Relaxed point defects in Al2Ti5N3 (R-3m)

Each is one defect in a periodic cell, named by the atoms that it adds and removes. Nearby atoms may have rearranged, and its site needn't be the most stable one. Unless it was free, the lattice is the bulk crystal's, which may come from another functional.

Cu in place of one Al atom (Al17CuN27Ti45), relaxed in r2SCAN:
90
Lattice="-2.9799 3.4409 16.0449 -7.4498 -4.3011 16.0449 -1.49 -0.8602 32.0897" pbc="T T T"
Ti 0 0 0.008
Ti -2.985 -1.723 6.864
Ti -1.484 0.856 6.868
N -1.493 -0.862 8.016
Al -2.98 -1.721 11.429
Al -1.491 0.86 11.428
Ti -4.47 -2.581 13.657
Ti -2.981 -0.001 13.656
N -5.96 -3.441 14.801
N -4.468 -0.861 14.805
N -1.491 -0.861 14.805
N -2.98 1.72 14.801
Ti -2.98 -1.72 16.055
N -4.473 -2.582 17.302
N -2.98 0.003 17.302
Ti -5.961 -3.442 18.421
Ti -4.474 -0.857 18.45
Ti -2.979 1.723 18.421
Ti -1.484 -0.857 18.45
Cu -7.451 -4.302 20.669
Al -5.995 -1.769 20.662
Al -2.979 -1.72 20.661
Al -4.445 0.916 20.662
Ti -5.968 -3.445 22.912
Ti -7.451 -0.856 22.909
Ti -4.475 -0.858 22.89
Ti -1.486 -0.858 22.889
Ti -2.981 1.728 22.912
N -7.45 -2.577 24.061
N -4.472 -2.582 24.051
N -5.958 -0.001 24.066
N -2.98 0.002 24.051
Ti -7.449 -4.3 25.225
Ti -5.957 -1.72 25.228
Ti -2.979 -1.72 25.218
Ti -4.468 0.859 25.229
Al -5.961 -3.442 27.473
Al -7.451 -0.858 27.473
Al -4.467 -0.86 27.471
Al -1.491 -0.861 27.471
Al -2.981 1.72 27.472
Ti -7.452 -4.303 29.702
Ti -8.943 -1.72 29.699
Ti -5.961 -1.719 29.701
Ti -2.978 -1.719 29.701
Ti -4.471 0.86 29.701
N -7.449 -2.581 30.845
N -4.471 -2.581 30.845
N -5.96 0.002 30.85
N -2.98 0.001 30.846
Ti -8.937 -3.442 32.09
Ti -5.96 -3.441 32.092
Ti -7.448 -0.862 32.09
Ti -4.472 -0.862 32.09
N -7.45 -4.302 33.336
N -8.936 -1.723 33.34
N -5.96 -1.72 33.336
N -2.985 -1.723 33.34
N -4.468 0.859 33.347
Ti -7.447 -2.582 34.476
Ti -4.472 -2.582 34.477
Ti -5.959 -0.005 34.495
Ti -2.978 -0.001 34.466
Al -8.965 -3.385 36.707
Al -5.96 -3.441 36.708
Al -7.509 -0.866 36.706
Al -4.409 -0.866 36.707
Ti -5.96 -0.006 38.935
Ti -7.447 -2.584 38.954
N -7.451 -4.302 40.11
N -8.936 -1.722 40.106
N -5.96 -1.719 40.111
N -4.468 0.859 40.096
Ti -8.939 -3.443 41.275
Ti -5.959 -3.44 41.276
Ti -7.448 -0.858 41.273
Ti -4.47 -0.858 41.274
Al -7.449 -2.583 43.518
Al -5.958 0.002 43.516
Ti -8.94 -3.444 45.744
Ti -7.449 -0.862 45.746
N -8.94 -1.719 46.89
Ti -10.429 -2.578 48.135
Ti -7.45 -2.578 48.135
Ti -5.962 -0.001 48.135
N -8.94 -3.436 49.385
N -7.449 -0.861 49.381
Ti -8.939 -1.717 50.521
Al -10.394 -2.63 52.751
Ti -10.431 -2.58 57.32

Cu in place of one Ti atom (Al18CuN27Ti44), relaxed in r2SCAN:
90
Lattice="-2.9799 3.4409 16.0449 -7.4498 -4.3011 16.0449 -1.49 -0.8602 32.0897" pbc="T T T"
Ti -2.981 -1.721 6.857
Ti -1.493 0.861 6.852
N -1.492 -0.862 8.022
Al -2.983 -1.722 11.436
Al -1.526 0.881 11.407
Ti -4.471 -2.581 13.662
Ti -2.946 -0.014 13.687
N -5.959 -3.44 14.804
N -4.469 -0.861 14.803
N -1.526 -0.881 14.839
N -2.971 1.716 14.804
Ti -5.935 -1.735 16.093
Ti -3.005 -1.735 16.091
N -4.47 -2.581 17.325
N -2.979 0.001 17.291
Ti -5.966 -3.444 18.446
Ti -4.469 -0.853 18.445
Ti -1.489 -0.86 18.423
Ti -2.98 1.72 18.434
Al -7.453 -4.303 20.664
Al -5.965 -1.716 20.666
Al -2.971 -1.716 20.667
Al -4.47 0.862 20.665
Ti -5.96 -3.441 22.896
Ti -7.451 -0.861 22.904
Ti -4.469 -0.862 22.903
Ti -1.493 -0.862 22.905
Ti -2.98 1.718 22.897
N -7.45 -2.578 24.067
N -4.468 -2.58 24.069
N -5.96 0 24.067
N -2.98 -0.002 24.07
Ti -7.448 -4.3 25.21
Ti -5.959 -1.718 25.232
Ti -4.47 0.86 25.231
Ti -2.979 -1.72 25.251
Al -5.925 -3.421 27.452
Al -7.45 -0.857 27.481
Al -4.477 -0.856 27.488
Al -1.483 -0.856 27.489
Al -2.98 1.678 27.452
Cu -7.452 -4.302 29.204
Ti -8.911 -1.743 29.732
Ti -5.989 -1.742 29.732
Ti -2.98 -1.72 29.713
Ti -4.465 0.897 29.732
N -4.479 -2.586 30.849
N -5.96 0.001 30.848
N -2.98 0.01 30.849
N -7.449 -2.537 30.886
Ti -8.924 -3.45 32.08
Ti -5.975 -3.45 32.079
Ti -4.473 -0.859 32.078
Ti -7.45 -0.832 32.138
N -7.45 -4.301 33.334
N -8.941 -1.722 33.336
N -5.959 -1.722 33.336
N -2.98 -1.72 33.343
N -4.468 0.861 33.336
Ti -7.449 -2.581 34.468
Ti -4.469 -2.58 34.478
Ti -5.953 -0.003 34.489
Ti -2.98 0 34.478
Al -8.938 -3.444 36.706
Al -5.962 -3.442 36.706
Al -7.448 -0.867 36.711
Al -4.469 -0.861 36.71
Ti -7.451 -2.582 38.948
Ti -5.961 0.001 38.948
N -7.449 -4.301 40.113
N -8.937 -1.722 40.112
N -5.96 -1.721 40.112
N -4.471 0.861 40.114
Ti -8.937 -3.441 41.278
Ti -5.959 -3.44 41.282
Ti -7.447 -0.86 41.277
Ti -4.47 -0.86 41.276
Al -7.447 -2.582 43.526
Al -5.96 -0.009 43.532
Ti -8.945 -3.405 45.777
Ti -7.483 -0.875 45.777
N -8.902 -1.742 46.931
Ti -8.937 -5.16 48.125
Ti -10.43 -2.563 48.125
Ti -5.96 -0.004 48.123
N -8.942 -3.441 49.381
N -7.451 -0.859 49.381
Ti -8.939 -1.72 50.513
Al -10.432 -2.578 52.751
Ti -10.429 -2.578 57.323

Cu in place of one N atom (Al18CuN26Ti45), relaxed in r2SCAN:
90
Lattice="-2.9799 3.4409 16.0449 -7.4498 -4.3011 16.0449 -1.49 -0.8602 32.0897" pbc="T T T"
Ti -2.979 -1.72 6.869
Ti -1.491 0.858 6.87
N -1.49 -0.86 8.029
Al -2.988 -1.725 11.417
Al -1.484 0.859 11.421
Ti -2.984 0.002 13.624
Ti -4.47 -2.581 13.656
N -5.957 -3.439 14.774
N -4.47 -0.863 14.775
N -1.501 -0.866 14.79
N -2.984 1.723 14.77
Ti -7.438 -4.294 16.04
Ti -2.978 -1.719 16.024
Ti -4.47 0.846 16.04
Ti -1.555 0.897 15.953
N -4.47 -2.581 17.27
N -3.008 -0.007 17.264
Ti -2.961 1.71 18.398
Ti -5.925 -3.421 18.471
Ti -1.739 -1.004 18.51
Ti -4.469 -0.902 18.472
Al -7.446 -4.299 20.661
Al -5.91 -1.75 20.734
Al -3.03 -1.749 20.735
Al -4.47 0.855 20.661
Ti -5.967 -3.445 22.928
Ti -7.452 -0.861 22.898
Ti -4.471 -0.854 22.929
Ti -1.49 -0.86 22.9
Ti -2.982 1.72 22.914
N -7.453 -2.578 24.075
N -4.47 -2.581 24.078
N -5.963 0.001 24.075
N -2.976 0.002 24.076
Ti -7.45 -4.301 25.238
Ti -5.962 -1.719 25.24
Ti -2.977 -1.719 25.238
Ti -4.468 0.863 25.241
Al -5.967 -3.445 27.466
Al -7.45 -0.852 27.461
Al -4.463 -0.863 27.46
Al -1.496 -0.863 27.46
Al -2.978 1.726 27.466
Ti -7.45 -4.301 29.719
Ti -8.943 -1.717 29.67
Ti -5.956 -1.718 29.669
Ti -2.98 -1.721 29.674
Ti -4.47 0.855 29.669
N -7.45 -2.568 30.835
N -4.465 -2.578 30.815
N -5.962 0.002 30.819
N -2.98 -0.005 30.815
Ti -5.895 -3.403 31.997
Ti -2.98 1.646 31.998
Ti -7.45 -0.861 32.069
Ti -4.482 -0.853 32.085
N -8.947 -1.693 33.309
N -5.952 -1.693 33.309
N -2.981 -1.721 33.332
N -4.49 0.84 33.309
Cu -7.45 -4.301 33.678
Ti -4.489 -2.592 34.443
Ti -2.98 0.022 34.443
Ti -5.996 0.021 34.517
Ti -7.449 -2.294 34.555
Al -8.957 -3.432 36.712
Al -5.943 -3.431 36.712
Al -4.474 -0.857 36.706
Al -7.45 -0.803 36.779
Ti -7.451 -2.582 38.943
Ti -5.955 -0.004 38.974
N -7.451 -4.302 40.109
N -8.939 -1.725 40.12
N -5.961 -1.723 40.12
N -4.466 0.862 40.12
Ti -8.937 -3.44 41.278
Ti -5.961 -3.441 41.271
Ti -7.45 -0.862 41.285
Ti -4.466 -0.86 41.286
Al -7.443 -2.585 43.506
Al -5.959 0.007 43.505
Ti -8.939 -3.446 45.715
Ti -7.445 -0.858 45.714
N -8.929 -1.727 46.879
Ti -7.451 -2.58 48.114
N -8.92 -3.461 49.354
N -7.422 -0.867 49.354
Ti -8.691 -1.864 50.6
Al -10.43 -2.6 52.757
Ti -10.428 -2.579 57.323

Ge in place of one Al atom (Al17GeN27Ti45), relaxed in r2SCAN:
90
Lattice="-2.9799 3.4409 16.0449 -7.4498 -4.3011 16.0449 -1.49 -0.8602 32.0897" pbc="T T T"
Ti 0 0 0.011
Ti -1.49 0.859 6.827
Ti -2.988 -1.725 6.853
N -1.487 -0.859 8.005
Al -2.977 -1.719 11.425
Al -1.489 0.86 11.423
Ti -4.469 -2.58 13.655
Ti -2.979 0 13.655
N -5.96 -3.441 14.809
N -4.47 -0.86 14.809
N -1.489 -0.86 14.809
N -2.98 1.722 14.809
Ti -2.98 -1.72 16.047
Ti -5.96 -1.724 16.053
Ti -4.467 0.862 16.052
Ti -1.493 0.862 16.053
N -4.473 -2.583 17.294
N -2.98 0.004 17.294
Ti -4.47 -0.861 18.443
Ti -1.491 -0.861 18.443
Ti -5.966 -3.444 18.471
Ti -2.98 1.726 18.471
Ge -7.45 -4.301 20.664
Al -5.953 -1.68 20.663
Al -2.98 -1.721 20.663
Al -4.501 0.834 20.663
Ti -5.962 -3.442 22.871
Ti -7.451 -0.853 22.898
Ti -4.472 -0.861 22.896
Ti -1.491 -0.861 22.895
Ti -2.981 1.721 22.872
N -7.45 -2.584 24.049
N -4.473 -2.583 24.058
N -5.959 -0.001 24.067
N -2.98 0.004 24.058
Ti -7.449 -4.3 25.218
Ti -5.959 -1.724 25.223
Ti -2.978 -1.72 25.224
Ti -4.465 0.864 25.223
Al -5.961 -3.442 27.468
Al -7.45 -0.863 27.47
Al -4.469 -0.86 27.468
Al -1.49 -0.86 27.467
Al -2.98 1.722 27.468
Ti -7.45 -4.301 29.699
Ti -8.939 -1.72 29.701
Ti -5.959 -1.719 29.699
Ti -2.979 -1.72 29.7
Ti -4.469 0.861 29.7
N -7.45 -2.58 30.85
N -4.468 -2.58 30.85
N -5.959 0 30.854
N -2.978 -0.001 30.854
Ti -5.96 -3.441 32.088
Ti -7.452 -0.858 32.098
Ti -4.467 -0.859 32.097
Ti -2.98 1.717 32.098
N -7.452 -4.302 33.333
N -8.943 -1.719 33.346
N -5.96 -1.719 33.333
N -2.978 -1.719 33.346
N -4.467 0.858 33.339
Ti -7.445 -2.584 34.485
Ti -4.476 -2.584 34.485
Ti -5.96 0 34.488
Ti -2.975 -0.003 34.516
Al -8.909 -3.467 36.707
Al -5.96 -3.441 36.706
Al -7.412 -0.874 36.707
Al -4.508 -0.874 36.707
Ti -7.445 -2.585 38.943
Ti -5.961 -0.002 38.94
N -7.451 -4.302 40.112
N -8.943 -1.719 40.094
N -5.96 -1.719 40.112
N -4.466 0.858 40.103
Ti -8.942 -3.437 41.268
Ti -5.958 -3.44 41.277
Ti -7.453 -0.858 41.268
Ti -4.465 -0.858 41.268
Al -7.452 -2.58 43.515
Al -5.959 0 43.512
Ti -8.939 -3.44 45.745
Ti -7.449 -0.86 45.744
N -8.939 -1.721 46.895
N -8.94 -3.444 49.391
N -7.448 -0.861 49.378
Ti -8.94 -1.715 50.53
Al -10.437 -2.541 52.752
Ti -10.428 -2.584 57.312

Ge in place of one Ti atom (Al18GeN27Ti44), relaxed in r2SCAN:
90
Lattice="-2.9799 3.4409 16.0449 -7.4498 -4.3011 16.0449 -1.49 -0.8602 32.0897" pbc="T T T"
Ti -2.978 -1.72 6.848
Ti -1.481 0.858 6.864
N -1.48 -0.854 8.03
Al -1.727 1.001 11.31
Al -2.969 -1.714 11.426
Ti -4.467 -2.579 13.662
Ti -2.926 -0.017 13.698
N -5.958 -3.44 14.814
N -4.467 -0.857 14.814
N -2.969 1.717 14.816
N -1.536 -0.887 14.918
Ti -7.444 -4.298 16.042
Ti -4.468 0.857 16.042
Ti -5.933 -1.734 16.11
Ti -3.005 -1.735 16.11
N -2.979 0 17.31
N -4.468 -2.58 17.354
Ti -1.49 -0.86 18.449
Ti -2.981 1.724 18.448
Ti -5.966 -3.444 18.466
Ti -4.468 -0.85 18.467
Al -7.451 -4.302 20.674
Al -5.962 -1.721 20.675
Al -2.972 -1.716 20.672
Al -4.463 0.868 20.671
Ti -5.965 -3.444 22.908
Ti -7.448 -0.858 22.895
Ti -4.46 -0.863 22.892
Ti -1.495 -0.863 22.894
Ti -2.977 1.729 22.909
N -5.961 0.005 24.045
N -7.446 -2.586 24.074
N -4.463 -2.577 24.056
N -2.976 -0.002 24.056
Ti -5.952 -1.704 25.204
Ti -4.476 0.854 25.205
Ti -7.445 -4.298 25.31
Ti -2.975 -1.718 25.269
Al -5.716 -3.3 27.353
Al -2.976 1.445 27.355
Al -7.446 -0.869 27.472
Al -4.506 -0.836 27.494
Al -1.449 -0.837 27.495
Ti -8.896 -1.754 29.742
Ti -5.999 -1.754 29.742
Ti -2.977 -1.719 29.694
Ti -4.458 0.915 29.742
N -4.475 -2.584 30.862
N -5.956 0 30.859
N -2.977 0.011 30.861
N -7.448 -2.521 30.964
Ti -8.92 -3.45 32.103
Ti -5.976 -3.45 32.104
Ti -4.471 -0.858 32.086
Ti -7.448 -0.83 32.155
N -2.978 -1.72 33.345
N -7.447 -4.3 33.359
N -8.938 -1.719 33.354
N -5.957 -1.719 33.354
N -4.469 0.86 33.354
Ti -7.448 -2.576 34.495
Ti -4.464 -2.578 34.494
Ti -5.951 -0.004 34.512
Ti -2.977 -0.003 34.492
Al -8.942 -3.437 36.714
Al -5.956 -3.439 36.711
Al -7.451 -0.862 36.72
Al -4.459 -0.859 36.716
Ti -7.447 -2.58 38.939
Ti -5.957 0.01 38.937
N -7.441 -4.296 40.09
N -8.943 -1.715 40.119
N -5.956 -1.724 40.09
N -4.469 0.864 40.101
Ti -7.432 -0.862 41.249
Ti -8.924 -3.447 41.251
Ti -5.955 -3.438 41.28
Ti -4.478 -0.862 41.25
Al -7.456 -2.573 43.517
Al -5.957 -0.044 43.539
Ge -10.424 -0.858 44.873
Ti -8.947 -3.386 45.787
Ti -7.499 -0.877 45.786
N -8.887 -1.749 47.009
Ti -10.428 -2.559 48.148
N -8.937 -3.441 49.399
N -7.447 -0.859 49.399
Ti -8.935 -1.721 50.54
Al -10.427 -2.585 52.759
Ti -10.427 -2.564 57.296

Ge in place of one N atom (Al18GeN26Ti45), relaxed in r2SCAN:
90
Lattice="-2.9799 3.4409 16.0449 -7.4498 -4.3011 16.0449 -1.49 -0.8602 32.0897" pbc="T T T"
Ti -2.974 -1.717 6.853
Ti -1.49 0.854 6.853
N -1.49 -0.86 8.01
Ti -4.289 -2.476 9.284
Al -2.939 -1.697 11.483
Al -1.49 0.813 11.482
Ti -4.47 -2.581 13.649
Ti -2.984 0.002 13.678
N -5.96 -3.441 14.798
N -4.473 -0.862 14.804
N -1.489 -0.859 14.809
N -2.979 1.724 14.805
Ti -2.98 -1.72 16.045
N -4.471 -2.581 17.28
N -2.977 0.002 17.285
Ti -5.963 -3.443 18.411
Ti -4.47 -0.856 18.412
Ti -1.49 -0.86 18.44
Ti -2.981 1.722 18.425
Al -5.919 -1.744 20.607
Al -3.021 -1.744 20.607
Al -7.441 -4.296 20.652
Al -4.469 0.851 20.652
Ti -7.269 -0.964 22.805
Ti -1.671 -0.965 22.806
Ti -5.949 -3.434 22.888
Ti -4.47 -0.874 22.888
Ti -2.985 1.724 22.897
N -7.433 -2.609 24.067
N -4.47 -2.581 24.08
N -5.927 0 24.067
N -3.013 0 24.068
Ti -7.461 -4.308 25.247
Ti -5.954 -1.724 25.237
Ti -2.985 -1.724 25.237
Ti -4.47 0.874 25.247
Ti -8.94 -1.929 25.329
Al -5.968 -3.446 27.483
Al -7.429 -0.873 27.486
Al -4.471 -0.851 27.482
Al -1.51 -0.872 27.486
Al -3.021 1.744 27.527
Ti -7.446 -4.299 29.723
Ti -8.94 -1.72 29.695
Ti -5.959 -1.722 29.71
Ti -2.982 -1.721 29.709
Ti -4.47 0.856 29.723
N -5.963 -0.002 30.849
N -7.45 -2.578 30.851
N -4.47 -2.581 30.85
N -2.976 -0.001 30.85
Ti -8.938 -3.44 32.097
Ti -5.959 -3.44 32.097
Ti -7.451 -0.862 32.082
Ti -4.468 -0.863 32.09
Ti -1.491 -0.861 32.082
N -7.45 -4.301 33.337
N -8.94 -1.723 33.328
N -5.961 -1.724 33.329
N -2.98 -1.72 33.329
N -4.467 0.862 33.33
Ti -7.45 -2.581 34.485
Ti -4.468 -2.58 34.47
Ti -5.956 -0.002 34.457
Ti -2.979 -0.002 34.469
Al -8.96 -3.428 36.694
Al -5.94 -3.429 36.693
Al -4.478 -0.855 36.697
Al -7.45 -0.813 36.652
Ti -7.449 -2.372 38.85
Ti -5.971 0.007 38.933
Ge -7.45 -4.301 40.112
N -8.956 -1.692 40.112
N -5.943 -1.692 40.112
N -4.486 0.832 40.112
Ti -7.45 -0.854 41.282
Ti -4.458 -0.867 41.292
Ti -9.12 -3.337 41.374
Al -7.45 -2.557 43.531
Al -5.952 -0.005 43.527
Ti -8.94 -3.441 45.74
Ti -7.45 -0.859 45.755
N -8.938 -1.722 46.896
Ti -10.428 -2.58 48.142
Ti -7.452 -2.581 48.127
Ti -5.962 0.003 48.135
N -8.942 -3.44 49.373
N -7.454 -0.859 49.374
Ti -8.94 -1.72 50.53
Al -10.429 -2.605 52.739

Sb in place of one Al atom (Al17N27SbTi45), relaxed in r2SCAN:
90
Lattice="-2.9799 3.4409 16.0449 -7.4498 -4.3011 16.0449 -1.49 -0.8602 32.0897" pbc="T T T"
Ti -2.988 -1.725 6.855
Ti -1.508 0.869 6.86
N -1.489 -0.86 8.023
Al -2.979 -1.72 11.428
Al -1.49 0.861 11.426
Ti -4.469 -2.58 13.649
Ti -2.979 0.001 13.65
N -5.96 -3.441 14.802
N -4.471 -0.859 14.802
N -1.488 -0.859 14.801
N -2.98 1.721 14.801
Ti -2.98 -1.72 16.034
N -4.469 -2.58 17.277
N -2.98 -0.001 17.277
Ti -5.952 -3.436 18.442
Ti -4.469 -0.862 18.434
Ti -1.493 -0.862 18.435
Ti -2.981 1.709 18.441
Sb -7.45 -4.301 20.67
Al -2.98 -1.721 20.664
Al -5.926 -1.641 20.664
Al -4.522 0.792 20.664
Ti -5.945 -3.432 22.905
Ti -7.451 -0.853 22.901
Ti -4.47 -0.862 22.907
Ti -1.493 -0.862 22.907
Ti -2.981 1.701 22.905
N -7.45 -2.582 24.068
N -4.469 -2.58 24.079
N -5.96 0 24.077
N -2.98 -0.001 24.079
Ti -7.448 -4.3 25.234
Ti -5.96 -1.721 25.236
Ti -2.978 -1.719 25.242
Ti -4.468 0.863 25.236
Al -5.96 -3.441 27.471
Al -7.45 -0.861 27.472
Al -4.47 -0.86 27.471
Al -1.489 -0.86 27.471
Al -2.979 1.721 27.471
Ti -7.449 -4.301 29.693
Ti -8.938 -1.72 29.694
Ti -5.959 -1.72 29.694
Ti -2.979 -1.72 29.693
Ti -4.469 0.861 29.695
N -7.449 -2.581 30.844
N -4.47 -2.58 30.844
N -5.96 -0.001 30.846
N -2.979 0 30.846
Ti -8.94 -3.439 32.087
Ti -5.96 -3.441 32.085
Ti -7.452 -0.861 32.087
Ti -4.468 -0.861 32.087
Ti -1.49 -0.86 32.084
N -7.451 -4.302 33.324
N -8.941 -1.72 33.329
N -5.96 -1.72 33.324
N -2.979 -1.72 33.33
N -4.471 0.861 33.322
Ti -7.445 -2.585 34.486
Ti -4.477 -2.585 34.486
Ti -5.961 0.001 34.479
Ti -2.99 0.005 34.486
Al -8.888 -3.51 36.709
Al -5.96 -3.441 36.708
Al -7.365 -0.871 36.709
Al -4.555 -0.871 36.709
Ti -7.444 -2.586 38.945
Ti -5.961 0.001 38.952
N -7.45 -4.301 40.121
N -8.941 -1.72 40.113
N -5.96 -1.72 40.121
N -4.471 0.86 40.124
Ti -8.939 -3.438 41.281
Ti -5.958 -3.44 41.283
Ti -7.45 -0.86 41.281
Ti -4.466 -0.86 41.281
Al -7.45 -2.581 43.517
Al -5.96 -0.001 43.516
Ti -8.939 -3.44 45.739
Ti -7.449 -0.86 45.739
N -8.939 -1.72 46.889
Ti -10.428 -2.582 48.132
Ti -7.451 -2.582 48.132
Ti -5.96 0.002 48.132
N -8.94 -3.442 49.374
N -7.45 -0.861 49.369
Ti -8.941 -1.714 50.53
Al -10.463 -2.501 52.754
Ti -10.427 -2.581 57.325

Sb in place of one Ti atom (Al18N27SbTi44), relaxed in r2SCAN:
90
Lattice="-2.9799 3.4409 16.0449 -7.4498 -4.3011 16.0449 -1.49 -0.8602 32.0897" pbc="T T T"
Ti -2.979 -1.72 6.84
Ti -1.478 0.855 6.865
N -1.476 -0.853 8.03
Al -1.866 1.082 11.27
Al -2.963 -1.711 11.419
Ti -4.466 -2.579 13.657
Ti -2.936 -0.017 13.702
N -5.956 -3.439 14.824
N -4.467 -0.858 14.824
N -2.973 1.72 14.822
N -1.545 -0.892 14.942
Ti -7.446 -4.299 16.046
Ti -4.468 0.861 16.047
Ti -5.933 -1.733 16.123
Ti -3.003 -1.734 16.122
N -2.979 0.002 17.317
N -4.467 -2.579 17.362
Ti -5.966 -3.444 18.473
Ti -4.468 -0.85 18.474
Ti -1.49 -0.86 18.457
Ti -2.982 1.726 18.454
Al -7.451 -4.302 20.677
Al -5.961 -1.723 20.677
Al -2.972 -1.716 20.673
Al -4.461 0.869 20.673
Ti -5.969 -3.446 22.909
Ti -7.448 -0.859 22.886
Ti -4.457 -0.865 22.887
Ti -1.499 -0.865 22.89
Ti -2.978 1.733 22.91
N -5.965 0.006 24.031
N -7.447 -2.591 24.074
N -4.461 -2.576 24.051
N -2.977 -0.005 24.051
Ti -5.955 -1.698 25.188
Ti -4.483 0.852 25.188
Ti -7.445 -4.298 25.347
Ti -2.976 -1.718 25.295
Al -5.576 -3.22 27.315
Al -2.976 1.284 27.315
Al -7.446 -0.874 27.464
Al -4.55 -0.81 27.498
Al -1.403 -0.81 27.499
Sb -7.446 -4.299 28.763
Ti -8.9 -1.744 29.747
Ti -5.993 -1.744 29.747
Ti -2.977 -1.719 29.675
Ti -4.463 0.907 29.746
N -4.471 -2.581 30.867
N -5.957 0.002 30.869
N -2.977 0.006 30.867
N -7.447 -2.512 30.986
Ti -8.921 -3.449 32.111
Ti -5.974 -3.449 32.112
Ti -4.468 -0.859 32.092
Ti -7.447 -0.83 32.168
N -2.978 -1.719 33.348
N -7.447 -4.3 33.364
N -8.939 -1.719 33.36
N -5.956 -1.72 33.361
N -4.467 0.86 33.362
Ti -7.448 -2.576 34.503
Ti -4.464 -2.577 34.502
Ti -5.95 -0.004 34.519
Ti -2.976 -0.005 34.499
Al -8.945 -3.437 36.716
Al -5.956 -3.439 36.712
Al -7.452 -0.86 36.722
Al -4.458 -0.857 36.718
Ti -7.448 -2.58 38.931
Ti -5.958 0.013 38.932
N -7.439 -4.295 40.076
N -8.947 -1.713 40.119
N -5.957 -1.728 40.076
N -4.472 0.865 40.096
Ti -8.918 -3.449 41.234
Ti -7.428 -0.868 41.232
Ti -4.484 -0.868 41.233
Ti -5.956 -3.439 41.275
Al -7.46 -2.571 43.509
Al -5.957 -0.095 43.543
Ti -8.94 -3.394 45.792
Ti -7.487 -0.877 45.792
N -8.879 -1.753 47.031
Ti -10.427 -2.56 48.156
N -8.938 -3.441 49.405
N -7.447 -0.857 49.405
Ti -8.934 -1.721 50.548
Al -10.429 -2.587 52.761
Ti -10.426 -2.558 57.279

Sb in place of one N atom (Al18N26SbTi45), relaxed in r2SCAN:
90
Lattice="-2.9799 3.4409 16.0449 -7.4498 -4.3011 16.0449 -1.49 -0.8602 32.0897" pbc="T T T"
Ti -2.972 -1.716 6.851
Ti -1.49 0.851 6.851
N -1.49 -0.86 8.012
Ti -4.22 -2.437 9.347
Al -2.917 -1.684 11.513
Al -1.49 0.787 11.513
Ti -4.47 -2.581 13.649
Ti -2.985 0.003 13.69
N -5.96 -3.441 14.798
N -4.474 -0.862 14.807
N -1.488 -0.859 14.815
N -2.978 1.726 14.808
Ti -2.98 -1.72 16.045
N -4.472 -2.582 17.275
N -2.976 0.003 17.283
Ti -5.965 -3.444 18.398
Ti -4.47 -0.854 18.399
Ti -1.49 -0.86 18.44
Ti -2.982 1.722 18.42
Al -7.438 -4.294 20.648
Al -5.897 -1.757 20.577
Al -3.043 -1.757 20.577
Al -4.469 0.847 20.649
Ti -7.2 -1.003 22.742
Ti -1.739 -1.004 22.742
Ti -5.947 -3.434 22.882
Ti -4.47 -0.875 22.882
Ti -2.988 1.725 22.896
N -7.428 -2.618 24.067
N -4.47 -2.581 24.078
N -5.916 0 24.067
N -3.023 0 24.067
Ti -5.952 -1.725 25.238
Ti -2.988 -1.725 25.238
Ti -7.462 -4.308 25.252
Ti -4.47 0.875 25.252
Ti -8.941 -2.008 25.392
Al -5.972 -3.448 27.486
Al -7.418 -0.88 27.498
Al -1.522 -0.879 27.499
Al -4.47 -0.847 27.486
Al -3.043 1.757 27.558
Ti -7.445 -4.298 29.737
Ti -8.94 -1.72 29.696
Ti -5.958 -1.722 29.715
Ti -2.982 -1.722 29.713
Ti -4.47 0.854 29.735
N -7.45 -2.577 30.855
N -4.471 -2.581 30.852
N -5.964 -0.003 30.852
N -2.975 -0.001 30.853
Ti -8.938 -3.439 32.101
Ti -5.958 -3.44 32.1
Ti -7.452 -0.862 32.078
Ti -4.467 -0.865 32.09
Ti -1.491 -0.861 32.079
N -7.449 -4.301 33.337
N -8.939 -1.724 33.325
N -5.961 -1.726 33.326
N -2.979 -1.72 33.327
N -4.465 0.862 33.328
Ti -5.955 -0.003 34.444
Ti -7.45 -2.581 34.484
Ti -4.468 -2.579 34.466
Ti -2.979 -0.003 34.465
Al -7.45 -0.787 36.622
Al -8.972 -3.421 36.681
Al -5.928 -3.422 36.68
Al -4.481 -0.853 36.693
Ti -7.449 -2.293 38.787
Ti -5.973 0.008 38.927
Sb -7.45 -4.301 40.112
N -8.961 -1.683 40.112
N -5.938 -1.683 40.112
N -4.492 0.823 40.112
Ti -7.45 -0.851 41.283
Ti -4.457 -0.868 41.297
Ti -9.189 -3.298 41.437
Al -7.451 -2.543 43.543
Al -5.949 -0.007 43.531
Ti -8.94 -3.441 45.741
Ti -7.45 -0.858 45.76
N -8.937 -1.722 46.9
Ti -10.427 -2.58 48.146
Ti -7.452 -2.581 48.123
Ti -5.962 0.005 48.135
N -8.943 -3.439 49.369
N -7.455 -0.859 49.371
Ti -8.94 -1.72 50.529
Al -10.429 -2.618 52.726
